Relaxed structures from a DFT study of an adlayer of atomic Cl on Al-terminated RuAl(100)

They can include metastable forms and reference structures, such as a clean host or a free molecule. Learned potentials proposed many of the starting structures, and made any amorphous part.

A slab (Al48Cl14Ru36), relaxed in rev-vdW-DF2 with the first 48 atoms held:
98
Lattice="10.7907 0 0 -4.1503 9.9606 0 0 0 25" pbc="T T F"
Al 0 0 6
Al 4.15 0.83 6
Al 8.3 1.66 6
Al 1.66 2.49 6
Al 5.81 3.32 6
Al -0.83 4.15 6
Al 3.32 4.98 6
Al 7.471 5.81 6
Al 0.83 6.64 6
Al 4.98 7.471 6
Al -1.66 8.3 6
Al 2.49 9.131 6
Ru 2.075 0.415 7.496
Ru 6.225 1.245 7.496
Ru -0.415 2.075 7.496
Ru 3.735 2.905 7.496
Ru 7.886 3.735 7.496
Ru 1.245 4.565 7.496
Ru 5.395 5.395 7.496
Ru -1.245 6.225 7.496
Ru 2.905 7.056 7.496
Ru 7.055 7.886 7.496
Ru 0.415 8.716 7.496
Ru 4.565 9.546 7.496
Al 0 0 8.993
Al 4.15 0.83 8.993
Al 8.3 1.66 8.993
Al 1.66 2.49 8.993
Al 5.81 3.32 8.993
Al -0.83 4.15 8.993
Al 3.32 4.98 8.993
Al 7.471 5.81 8.993
Al 0.83 6.64 8.993
Al 4.98 7.471 8.993
Al -1.66 8.3 8.993
Al 2.49 9.131 8.993
Ru 2.075 0.415 10.489
Ru 6.225 1.245 10.489
Ru -0.415 2.075 10.489
Ru 3.735 2.905 10.489
Ru 7.886 3.735 10.489
Ru 1.245 4.565 10.489
Ru 5.395 5.395 10.489
Ru -1.245 6.225 10.489
Ru 2.905 7.056 10.489
Ru 7.055 7.886 10.489
Ru 0.415 8.716 10.489
Ru 4.565 9.546 10.489
Al 0.025 0.009 11.92
Al 4.101 0.776 11.988
Al 8.232 1.703 11.961
Al 1.659 2.464 11.965
Al 5.806 3.337 11.976
Al -0.859 4.123 11.984
Al 3.358 4.943 11.98
Al 7.472 5.855 11.994
Al 0.83 6.7 11.996
Al 5.022 7.464 11.987
Al -1.629 8.279 11.989
Al 2.475 9.136 11.991
Ru 6.146 1.237 13.447
Ru 1.263 4.568 13.439
Ru 2.971 7.014 13.445
Ru 4.615 9.62 13.43
Ru 1.995 0.376 13.477
Ru -0.495 2.022 13.457
Ru 3.737 2.849 13.467
Ru 7.81 3.78 13.543
Ru -1.195 6.185 13.516
Ru 7.041 8.004 13.519
Ru 5.411 5.367 13.572
Ru 0.409 8.758 13.688
Al 1.585 2.51 14.75
Al 7.537 5.929 14.838
Al 2.608 9.089 14.795
Al 8.228 1.701 14.874
Al -0.83 4.095 14.865
Al 0.925 6.597 14.867
Al 4.99 7.491 14.918
Al 3.317 4.967 14.991
Al -1.513 8.103 15.011
Cl 4.84 1.865 15.308
Cl -3.3 9.485 15.444
Al 6.195 3.808 15.671
Al 0.279 9.541 16.572
Cl 1.797 6.018 16.835
Cl 1.895 2.194 16.971
Cl 7.424 2.277 16.982
Cl 4.407 4.363 17.017
Cl 7.317 5.58 17.017
Cl 5.176 7.911 17.019
Cl 2.423 9.148 17.055
Cl -0.773 4.171 17.252
Cl -1.113 7.833 17.284
Cl 4.174 0.722 18.385
Al 0.336 2.708 18.506
Cl 10.033 0.96 18.867
Cl 1.276 3.753 20.049

A slab (Al48Cl14Ru36), relaxed in rev-vdW-DF2 with the first 48 atoms held:
98
Lattice="10.7907 0 0 -4.1503 9.9606 0 0 0 25" pbc="T T F"
Al 0 0 6
Al 4.15 0.83 6
Al 8.3 1.66 6
Al 1.66 2.49 6
Al 5.81 3.32 6
Al -0.83 4.15 6
Al 3.32 4.98 6
Al 7.471 5.81 6
Al 0.83 6.64 6
Al 4.98 7.471 6
Al -1.66 8.3 6
Al 2.49 9.131 6
Ru 2.075 0.415 7.496
Ru 6.225 1.245 7.496
Ru -0.415 2.075 7.496
Ru 3.735 2.905 7.496
Ru 7.886 3.735 7.496
Ru 1.245 4.565 7.496
Ru 5.395 5.395 7.496
Ru -1.245 6.225 7.496
Ru 2.905 7.056 7.496
Ru 7.055 7.886 7.496
Ru 0.415 8.716 7.496
Ru 4.565 9.546 7.496
Al 0 0 8.993
Al 4.15 0.83 8.993
Al 8.3 1.66 8.993
Al 1.66 2.49 8.993
Al 5.81 3.32 8.993
Al -0.83 4.15 8.993
Al 3.32 4.98 8.993
Al 7.471 5.81 8.993
Al 0.83 6.64 8.993
Al 4.98 7.471 8.993
Al -1.66 8.3 8.993
Al 2.49 9.131 8.993
Ru 2.075 0.415 10.489
Ru 6.225 1.245 10.489
Ru -0.415 2.075 10.489
Ru 3.735 2.905 10.489
Ru 7.886 3.735 10.489
Ru 1.245 4.565 10.489
Ru 5.395 5.395 10.489
Ru -1.245 6.225 10.489
Ru 2.905 7.056 10.489
Ru 7.055 7.886 10.489
Ru 0.415 8.716 10.489
Ru 4.565 9.546 10.489
Al 4.156 0.809 11.926
Al 1.606 2.517 11.941
Al 0.029 0.008 11.959
Al 8.262 1.687 11.973
Al 5.839 3.355 11.987
Al -0.808 4.179 12.001
Al 3.37 4.964 11.969
Al 7.426 5.788 12.015
Al 0.823 6.668 12.012
Al 4.978 7.432 11.996
Al -1.635 8.296 11.976
Al 2.473 9.081 11.976
Ru 2.095 0.465 13.434
Ru 3.714 2.841 13.352
Ru 4.571 9.562 13.401
Ru 6.144 1.219 13.474
Ru -0.45 2.068 13.483
Ru 7.908 3.749 13.507
Ru 1.336 4.558 13.511
Ru -1.252 6.251 13.53
Ru 2.939 6.936 13.495
Ru 7.071 7.879 13.46
Ru 0.397 8.806 13.564
Ru 5.36 5.495 13.867
Al 0.002 0.02 14.818
Al 5.843 3.277 14.795
Al 8.297 1.665 14.917
Al 1.604 2.431 14.853
Al -0.814 4.131 14.928
Al -1.714 8.408 14.887
Al 2.656 9.037 14.863
Al 7.586 5.817 14.951
Al 0.614 6.751 15.067
Al 5.017 7.731 15.051
Cl 2.542 5.428 15.37
Cl 4.995 0.334 15.46
Al 5.291 5.321 16.653
Cl 3.244 8.193 16.794
Cl 6.211 8.963 16.783
Cl 8.075 1.357 17.022
Cl 2.307 2.644 17.026
Cl 5.505 3.108 17.013
Cl -0.677 3.848 17.04
Cl 7.45 5.865 17.232
Cl 0.391 6.849 17.197
Cl -1.534 9.124 17.232
Cl 4.226 5.752 18.435
Al 2.309 0.947 18.538
Cl 0.457 0.926 19.499
Cl 4.086 1.167 19.624

A slab (Al48Cl14Ru36), relaxed in rev-vdW-DF2 with the first 48 atoms held:
98
Lattice="10.7907 0 0 -4.1503 9.9606 0 0 0 25" pbc="T T F"
Al 0 0 6
Al 4.15 0.83 6
Al 8.3 1.66 6
Al 1.66 2.49 6
Al 5.81 3.32 6
Al -0.83 4.15 6
Al 3.32 4.98 6
Al 7.471 5.81 6
Al 0.83 6.64 6
Al 4.98 7.471 6
Al -1.66 8.3 6
Al 2.49 9.131 6
Ru 2.075 0.415 7.496
Ru 6.225 1.245 7.496
Ru -0.415 2.075 7.496
Ru 3.735 2.905 7.496
Ru 7.886 3.735 7.496
Ru 1.245 4.565 7.496
Ru 5.395 5.395 7.496
Ru -1.245 6.225 7.496
Ru 2.905 7.056 7.496
Ru 7.055 7.886 7.496
Ru 0.415 8.716 7.496
Ru 4.565 9.546 7.496
Al 0 0 8.993
Al 4.15 0.83 8.993
Al 8.3 1.66 8.993
Al 1.66 2.49 8.993
Al 5.81 3.32 8.993
Al -0.83 4.15 8.993
Al 3.32 4.98 8.993
Al 7.471 5.81 8.993
Al 0.83 6.64 8.993
Al 4.98 7.471 8.993
Al -1.66 8.3 8.993
Al 2.49 9.131 8.993
Ru 2.075 0.415 10.489
Ru 6.225 1.245 10.489
Ru -0.415 2.075 10.489
Ru 3.735 2.905 10.489
Ru 7.886 3.735 10.489
Ru 1.245 4.565 10.489
Ru 5.395 5.395 10.489
Ru -1.245 6.225 10.489
Ru 2.905 7.056 10.489
Ru 7.055 7.886 10.489
Ru 0.415 8.716 10.489
Ru 4.565 9.546 10.489
Al 0.833 6.637 11.935
Al 10.741 0.003 12
Al 4.16 0.844 11.98
Al 8.301 1.642 12.028
Al 1.634 2.526 11.997
Al 5.818 3.279 11.982
Al -0.83 4.141 11.996
Al 3.309 4.992 11.967
Al 7.503 5.809 11.981
Al 4.983 7.471 11.992
Al -1.652 8.286 11.959
Al 2.516 9.184 11.969
Ru 2.049 0.426 13.437
Ru 2.885 7.118 13.424
Ru 0.426 8.718 13.418
Ru 3.696 2.94 13.481
Ru 7.882 3.758 13.52
Ru 1.242 4.656 13.511
Ru 5.442 5.336 13.456
Ru -1.178 6.237 13.486
Ru 7.089 7.875 13.462
Ru 6.213 1.236 13.565
Ru -0.419 2.093 13.552
Ru 4.55 9.504 13.588
Al 0.07 0.009 14.949
Al 4.101 0.854 14.859
Al 3.354 5.023 14.855
Al 5.114 7.287 14.891
Al -1.651 8.331 14.898
Al 8.246 1.68 14.979
Al 1.725 2.453 15.036
Al 5.766 3.285 14.984
Al 2.255 9.123 15.014
Al 7.524 5.83 15.066
Al -0.833 3.931 15.233
Cl 0.344 5.947 15.305
Cl 4.169 8.841 16.227
Cl 3.224 1.275 16.825
Cl 8.623 4.782 16.842
Cl 6.185 6.643 16.802
Cl 0.656 3.205 16.908
Cl -1.499 7.91 16.98
Cl 8.177 1.705 17.128
Cl 5.49 3.486 17.092
Cl 3.004 5.576 17.112
Cl -3.942 9.955 17.08
Cl 1.42 8.935 17.369
Al 2.162 7.184 18.543
Cl 0.541 6.226 19.453
Cl 3.856 7.784 19.619

A slab (Al48Cl14Ru36), relaxed in rev-vdW-DF2 with the first 48 atoms held:
98
Lattice="10.7907 0 0 -4.1503 9.9606 0 0 0 25" pbc="T T F"
Al 0 0 6
Al 4.15 0.83 6
Al 8.3 1.66 6
Al 1.66 2.49 6
Al 5.81 3.32 6
Al -0.83 4.15 6
Al 3.32 4.98 6
Al 7.471 5.81 6
Al 0.83 6.64 6
Al 4.98 7.471 6
Al -1.66 8.3 6
Al 2.49 9.131 6
Ru 2.075 0.415 7.496
Ru 6.225 1.245 7.496
Ru -0.415 2.075 7.496
Ru 3.735 2.905 7.496
Ru 7.886 3.735 7.496
Ru 1.245 4.565 7.496
Ru 5.395 5.395 7.496
Ru -1.245 6.225 7.496
Ru 2.905 7.056 7.496
Ru 7.055 7.886 7.496
Ru 0.415 8.716 7.496
Ru 4.565 9.546 7.496
Al 0 0 8.993
Al 4.15 0.83 8.993
Al 8.3 1.66 8.993
Al 1.66 2.49 8.993
Al 5.81 3.32 8.993
Al -0.83 4.15 8.993
Al 3.32 4.98 8.993
Al 7.471 5.81 8.993
Al 0.83 6.64 8.993
Al 4.98 7.471 8.993
Al -1.66 8.3 8.993
Al 2.49 9.131 8.993
Ru 2.075 0.415 10.489
Ru 6.225 1.245 10.489
Ru -0.415 2.075 10.489
Ru 3.735 2.905 10.489
Ru 7.886 3.735 10.489
Ru 1.245 4.565 10.489
Ru 5.395 5.395 10.489
Ru -1.245 6.225 10.489
Ru 2.905 7.056 10.489
Ru 7.055 7.886 10.489
Ru 0.415 8.716 10.489
Ru 4.565 9.546 10.489
Al 4.138 0.846 11.9
Al 4.993 7.455 11.9
Al 2.49 9.131 11.904
Al 10.776 0.02 11.972
Al 8.306 1.678 12.021
Al 1.598 2.552 11.987
Al 5.832 3.324 12.004
Al 3.297 4.974 12.005
Al 7.532 5.748 11.987
Al 0.823 6.623 12.021
Al -1.642 8.282 11.972
Al -0.829 4.15 12.056
Ru 2.081 0.478 13.412
Ru 3.714 2.851 13.438
Ru 5.413 5.447 13.435
Ru 7.054 7.824 13.408
Ru 0.453 8.821 13.421
Ru 4.529 9.444 13.418
Ru 6.162 1.177 13.454
Ru 2.966 7.122 13.45
Ru -0.421 2.077 13.58
Ru -1.239 6.223 13.578
Ru 7.867 3.701 13.652
Ru 1.265 4.598 13.653
Al -1.675 8.451 14.787
Al 6.659 9.808 14.79
Al 8.193 1.369 14.924
Al 5.599 3.257 14.931
Al 3.537 5.062 14.948
Al 0.935 6.927 14.921
Al 1.817 2.447 15.002
Al 7.311 5.853 14.999
Al 4.104 0.775 15.11
Al -0.832 4.15 15.115
Al 5.036 7.531 15.087
Al 2.491 9.128 15.112
Cl -0.544 1.68 16.08
Cl -1.123 6.615 16.08
Cl 7.504 3.148 16.18
Cl 1.618 5.139 16.179
Cl 4.561 4.137 16.741
Cl 6.453 8.752 16.726
Cl -1.473 9.503 16.724
Cl 7.815 0.149 16.865
Cl 1.315 8.138 16.864
Cl 5.073 1.295 17.004
Cl 4.054 6.985 16.966
Cl 2.023 2.429 17.183
Cl 7.098 5.859 17.179
Cl -0.835 4.147 17.413

A slab (Al48Cl16Ru36), relaxed in rev-vdW-DF2 with the first 48 atoms held:
100
Lattice="10.7907 0 0 -4.1503 9.9606 0 0 0 25" pbc="T T F"
Al 0 0 6
Al 4.15 0.83 6
Al 8.3 1.66 6
Al 1.66 2.49 6
Al 5.81 3.32 6
Al -0.83 4.15 6
Al 3.32 4.98 6
Al 7.471 5.81 6
Al 0.83 6.64 6
Al 4.98 7.471 6
Al -1.66 8.3 6
Al 2.49 9.131 6
Ru 2.075 0.415 7.496
Ru 6.225 1.245 7.496
Ru -0.415 2.075 7.496
Ru 3.735 2.905 7.496
Ru 7.886 3.735 7.496
Ru 1.245 4.565 7.496
Ru 5.395 5.395 7.496
Ru -1.245 6.225 7.496
Ru 2.905 7.056 7.496
Ru 7.055 7.886 7.496
Ru 0.415 8.716 7.496
Ru 4.565 9.546 7.496
Al 0 0 8.993
Al 4.15 0.83 8.993
Al 8.3 1.66 8.993
Al 1.66 2.49 8.993
Al 5.81 3.32 8.993
Al -0.83 4.15 8.993
Al 3.32 4.98 8.993
Al 7.471 5.81 8.993
Al 0.83 6.64 8.993
Al 4.98 7.471 8.993
Al -1.66 8.3 8.993
Al 2.49 9.131 8.993
Ru 2.075 0.415 10.489
Ru 6.225 1.245 10.489
Ru -0.415 2.075 10.489
Ru 3.735 2.905 10.489
Ru 7.886 3.735 10.489
Ru 1.245 4.565 10.489
Ru 5.395 5.395 10.489
Ru -1.245 6.225 10.489
Ru 2.905 7.056 10.489
Ru 7.055 7.886 10.489
Ru 0.415 8.716 10.489
Ru 4.565 9.546 10.489
Al 3.251 5.026 11.95
Al 7.539 5.765 11.95
Al -1.592 8.255 11.95
Al 10.722 0.046 11.95
Al 4.219 0.785 11.95
Al 8.301 1.66 12.028
Al 1.591 2.536 11.95
Al 5.879 3.275 11.95
Al -0.83 4.15 12.028
Al 0.83 6.64 12.028
Al 4.911 7.517 11.95
Al 2.49 9.131 12.028
Ru 2.075 0.415 13.296
Ru 3.735 2.905 13.296
Ru 5.395 5.395 13.296
Ru 7.056 7.885 13.296
Ru 6.218 1.25 13.584
Ru -0.408 2.071 13.584
Ru 7.878 3.74 13.583
Ru 1.252 4.561 13.583
Ru -1.252 6.23 13.583
Ru 2.912 7.051 13.584
Ru 0.408 8.72 13.583
Ru 4.572 9.541 13.584
Al 3.943 0.969 14.848
Al 1.867 2.352 14.848
Al 5.602 3.459 14.848
Al 3.527 4.843 14.847
Al 7.264 5.948 14.847
Al 5.188 7.332 14.848
Al -1.867 8.438 14.846
Al -3.942 9.822 14.849
Al 8.301 1.66 15.031
Al -0.83 4.151 15.029
Al 0.83 6.641 15.028
Al 2.49 9.13 15.03
Cl 5.77 1.549 16.079
Cl 0.042 1.77 16.08
Cl 7.429 4.039 16.079
Cl 1.704 4.259 16.08
Cl -1.701 6.53 16.079
Cl 3.363 6.751 16.08
Cl -0.041 9.02 16.079
Cl 5.023 9.241 16.08
Cl 2.907 1.659 16.905
Cl 4.567 4.15 16.905
Cl 6.227 6.639 16.904
Cl -2.903 9.13 16.904
Cl 8.302 1.659 17.347
Cl -0.828 4.15 17.345
Cl 0.832 6.64 17.344
Cl 2.492 9.13 17.346
